Relaxed structures: In0.6875Ga0.3125Sb/In0.25Al0.75Sb on In0.6875Al0.3125Sb(001)

Each layer is strained to the substrate's lattice, and an alloy is one quasirandom cell.

Bulk In0.6875Ga0.3125Sb, strained in its (001) plane (5 Ga, 11 In and 16 Sb atoms), relaxed in r2SCAN+rVV10:
32
Lattice="9.0708 0 0 0 9.0708 0 0 0 12.7611" pbc="T T T"
In 4.551 4.551 0.718
In 9.055 4.555 0.718
Ga 4.555 9.052 0.719
In 9.057 9.05 0.724
Sb 2.377 0.001 2.279
Sb 2.269 4.533 2.341
Sb 6.698 9.059 2.308
Sb 6.802 4.542 2.371
In 2.309 2.261 3.988
In 6.764 2.26 3.997
In 2.311 6.809 3.98
In 6.766 6.808 3.989
Sb 0.003 2.257 5.607
Sb 9.065 6.814 5.577
Sb 4.534 2.366 5.724
Sb 4.548 6.708 5.695
In 4.553 9.058 7.249
In 9.049 9.055 7.248
Ga 4.551 4.555 7.27
In 9.053 4.552 7.255
Sb 2.366 4.628 8.803
Sb 6.8 0.002 8.929
Sb 6.702 4.537 8.879
Sb 2.266 8.979 8.853
In 2.297 2.271 10.369
Ga 6.763 2.267 10.372
Ga 2.303 6.803 10.366
Ga 6.771 6.806 10.368
Sb 0.002 6.791 11.779
Sb 8.973 2.278 11.856
Sb 4.537 6.889 11.885
Sb 4.623 2.177 11.961

Bulk In0.25Al0.75Sb, strained in its (001) plane (12 Al, 4 In and 16 Sb atoms), relaxed in r2SCAN+rVV10:
32
Lattice="9.0708 0 0 0 9.0708 0 0 0 12.1641" pbc="T T T"
Al 4.575 4.549 0.739
Al 9.028 4.552 0.738
Al 4.581 9.056 0.739
In 9.025 9.053 0.74
Sb 2.266 4.535 2.131
Sb 2.353 0.001 2.205
Sb 6.801 4.546 2.3
Sb 6.718 9.064 2.374
In 2.279 2.287 3.826
Al 6.788 2.283 3.828
In 2.28 6.785 3.823
Al 6.789 6.79 3.82
Sb 4.617 2.276 5.418
Sb 8.987 2.267 5.395
Sb 4.63 6.794 5.396
Sb 8.976 6.804 5.373
Al 4.573 4.547 6.864
Al 9.028 4.548 6.859
Al 4.576 9.058 6.87
Al 9.031 9.058 6.864
Sb 2.274 4.618 8.265
Sb 2.267 8.988 8.29
Sb 6.805 -0.001 8.406
Sb 6.791 4.536 8.383
In 2.288 2.28 9.858
Al 6.789 2.281 9.867
Al 2.284 6.789 9.855
Al 6.792 6.79 9.867
Sb 9.065 6.719 11.31
Sb 8.981 2.352 11.383
Sb 4.548 6.801 11.382
Sb 4.631 2.267 11.456

A superlattice of the two layers (17 Al, 6 Ga, 25 In and 48 Sb atoms), relaxed in r2SCAN:
96
Lattice="9.0708 0 0 0 9.0708 0 0 0 37.3877" pbc="T T T"
Ga 4.569 0.009 0.8
In 9.051 0.01 0.84
In 4.562 4.527 0.821
In 9.044 4.528 0.773
Sb 2.388 0.009 2.35
Sb 6.693 0.018 2.406
Sb 2.257 4.53 2.398
Sb 6.816 4.518 2.455
In 2.313 6.807 4.033
In 6.767 6.808 4.039
In 2.311 2.267 4.051
In 6.765 2.265 4.103
Sb 9.066 6.817 5.624
Sb 0.015 2.259 5.676
Sb 4.55 6.707 5.743
Sb 4.524 2.375 5.794
Ga 4.55 4.564 7.326
In 9.055 4.56 7.302
In 4.55 9.057 7.294
In 9.051 9.051 7.296
Sb 2.366 4.632 8.845
Sb 6.704 4.539 8.917
Sb 2.266 8.979 8.894
Sb 6.8 0.003 8.966
In 2.294 2.274 10.401
Ga 6.762 2.268 10.404
Ga 2.303 6.805 10.394
Ga 6.772 6.807 10.397
Sb 0.005 6.782 11.799
Sb 8.972 2.289 11.884
Sb 4.536 6.892 11.902
Sb 4.621 2.171 11.986
In 4.547 4.555 13.48
In 9.057 4.561 13.516
Ga 4.555 9.044 13.502
In 9.063 9.046 13.477
Sb 2.362 9.066 15.043
Sb 2.287 4.536 15.123
Sb 6.783 4.556 15.138
Sb 6.718 9.042 15.058
In 2.312 2.249 16.745
In 6.764 2.249 16.712
In 2.313 6.816 16.754
In 6.764 6.816 16.765
Sb 9.056 2.33 18.329
Sb 9.066 6.736 18.356
Sb 4.557 2.258 18.454
Sb 4.547 6.809 18.481
Al 4.569 0.006 19.926
In 9.035 0.006 19.909
Al 4.564 4.526 19.912
Al 9.038 4.525 19.864
Sb 2.255 4.527 21.289
Sb 2.349 0.005 21.385
Sb 6.811 4.522 21.433
Sb 6.722 0.01 21.527
Al 6.793 6.784 22.938
In 2.275 2.29 22.988
Al 6.792 2.285 22.983
In 2.275 6.777 22.973
Sb 8.984 2.267 24.542
Sb 4.637 6.79 24.519
Sb 8.967 6.802 24.503
Sb 4.62 2.276 24.559
Al 4.575 4.549 25.986
Al 9.025 4.55 25.982
Al 4.577 9.053 25.992
Al 9.028 9.054 25.988
Sb 2.273 4.62 27.372
Sb 2.264 8.985 27.402
Sb 6.792 4.537 27.492
Sb 6.806 9.069 27.522
In 2.282 2.283 28.961
Al 6.792 2.285 28.966
Al 2.28 6.784 28.954
Al 6.793 6.785 28.966
Sb 9.062 6.706 30.402
Sb 4.632 2.273 30.539
Sb 8.976 2.363 30.485
Sb 4.547 6.796 30.457
Al 4.574 4.554 31.978
Al 9.021 4.557 32.014
In 9.019 9.048 31.97
Al 4.583 9.05 31.956
Sb 2.281 4.54 33.379
Sb 2.358 9.068 33.403
Sb 6.775 4.557 33.561
Sb 6.709 9.052 33.589
In 2.303 2.266 35.033
Al 6.767 2.262 35.035
In 2.304 6.808 35.046
Al 6.768 6.811 35.076
Sb 8.986 2.251 36.525
Sb 4.621 2.191 36.638
Sb 8.992 6.822 36.551
Sb 4.616 6.882 36.665
